Relaxed structures from a DFT study of a free-standing (110) film of 4 cation layers cut from non-polar orthorhombic (Pbcn) ZrO2; indexed on a 5.0 × 5.6 × 5.2 Å cell, bare

They can include metastable forms, forms that only their symmetry keeps from distorting, and reference structures, such as a clean host or a free molecule. Many lattices were held, and may come from another functional. Learned potentials proposed many of the starting structures, and made any amorphous part.

A film (32 O and 16 Zr atoms), relaxed in r2SCAN+rVV10:
48
Lattice="5.183 0 0 0 7.5377 0 0 0 27.4" pbc="T T F"
O 0.639 1.337 7
O 3.01 4.34 7.18
O 3.323 0.306 7.533
Zr 4.29 2.435 7.614
Zr 4.159 5.909 7.631
O 0.263 4.116 7.656
O 0.752 6.374 8.538
Zr 1.586 0.67 8.646
O 2.73 2.495 9.034
Zr 1.684 4.342 9.075
O 0.05 2.025 9.407
O 3.227 5.748 9.361
O 2.356 0.517 10.727
O 0.46 4.703 10.696
Zr 3.823 1.96 10.983
O 2.906 3.874 11.205
Zr 3.977 5.846 11.301
O 4.908 0.075 11.409
O 0.213 2.405 12.294
Zr 1.333 4.021 12.584
O 2.417 6.061 12.641
Zr 1.346 0.378 12.673
O 2.729 1.89 12.936
O 4.961 5.373 13.109
O 0.033 0.617 14.289
O 2.269 4.091 14.461
Zr 3.65 5.607 14.727
Zr 3.658 1.968 14.814
O 2.579 7.462 14.762
O 4.785 3.581 15.101
O 0.092 5.911 15.988
Zr 1.014 0.146 16.097
O 2.088 2.112 16.195
Zr 1.171 4.025 16.416
O 4.534 1.286 16.703
O 2.645 5.459 16.672
O 1.768 0.236 18.037
O 4.947 3.957 17.994
Zr 3.312 1.643 18.325
O 2.266 3.488 18.367
Zr 3.409 5.312 18.754
O 4.242 7.146 18.859
O 4.732 1.866 19.744
Zr 0.835 0.075 19.766
Zr 0.707 3.547 19.787
O 1.672 5.678 19.865
O 1.984 1.643 20.22
O 4.357 4.644 20.4

A film (32 O and 16 Zr atoms), relaxed in r2SCAN+rVV10:
48
Lattice="5.183 0 0 0 7.5377 0 0 0 27.4" pbc="T T F"
O 1.85 5.08 6.998
O 4.67 0.539 7.18
O 4.351 4.043 7.53
Zr 3.518 2.107 7.629
Zr 3.387 6.169 7.613
O 2.235 0.315 7.658
O 1.738 2.575 8.527
Zr 0.906 4.408 8.645
O 4.946 6.232 9.035
Zr 0.809 0.541 9.07
O 4.449 1.949 9.359
O 2.446 5.755 9.405
O 2.033 0.906 10.692
O 0.139 4.255 10.727
Zr 3.853 5.697 10.984
O 4.771 0.073 11.202
Zr 3.701 2.042 11.301
O 2.772 3.809 11.413
O 2.275 6.14 12.287
Zr 1.161 0.222 12.579
O 0.082 2.259 12.64
Zr 1.149 4.117 12.673
O 4.944 5.627 12.937
O 2.725 1.562 13.109
O 2.461 4.357 14.29
O 0.242 0.289 14.463
Zr 4.04 1.801 14.726
O 5.105 3.659 14.759
Zr 4.026 5.697 14.821
O 2.911 7.316 15.111
O 2.417 2.109 15.984
Zr 1.486 3.874 16.098
O 0.415 5.845 16.199
Zr 1.334 0.222 16.416
O 5.051 1.665 16.672
O 3.154 5.012 16.707
O 2.741 0.168 17.994
O 0.743 3.967 18.041
Zr 4.382 5.374 18.327
O 0.241 7.224 18.366
Zr 4.284 1.511 18.756
O 3.453 3.345 18.871
O 2.956 5.605 19.739
Zr 1.674 3.81 19.771
Zr 1.803 7.288 19.786
O 0.838 1.875 19.871
O 0.522 5.378 20.219
O 3.338 0.84 20.402

A film (32 O and 16 Zr atoms), relaxed in r2SCAN+rVV10:
48
Lattice="5.183 0 0 0 7.5377 0 0 0 26.9" pbc="T T F"
O 0.009 0.395 7
O 2.309 4.918 6.993
O 2.738 0.238 7.245
Zr 4.004 1.996 7.455
O 4.834 3.946 7.521
Zr 3.859 6.057 7.466
O 2.163 2.427 8.282
Zr 1.351 0.348 8.716
Zr 1.389 4.289 8.7
O 0.098 6.155 9.017
O 4.801 1.631 9.201
O 2.694 6.037 9.196
O 2.157 0.941 10.546
O 0.09 3.998 10.521
O 2.703 3.817 10.719
Zr 4.015 5.719 10.861
Zr 3.935 2.124 11.016
O 4.736 0.047 11.382
O 2.141 6.039 11.903
Zr 1.367 4 12.331
Zr 1.394 0.332 12.439
O 0.09 2.284 12.611
O 2.671 2.076 12.772
O 4.766 5.162 12.751
O 0.079 0.07 14.129
O 2.175 4.523 14.15
O 2.681 7.4 14.289
Zr 3.985 1.816 14.461
Zr 3.957 5.686 14.57
O 4.733 3.645 14.996
O 2.144 2.099 15.517
Zr 1.344 0.017 15.884
Zr 1.423 3.962 16.04
O 0.11 5.866 16.182
O 4.747 1.204 16.354
O 2.68 5.685 16.38
O 2.206 0.518 17.699
O 0.103 3.642 17.704
O 2.69 3.528 17.884
Zr 3.942 1.794 18.183
Zr 3.98 5.392 18.203
O 4.753 7.256 18.617
Zr 1.411 0.151 19.446
Zr 1.267 3.622 19.434
O 2.239 5.738 19.377
O 0.143 1.907 19.657
O 2.597 1.752 19.902
O 4.899 4.762 19.907
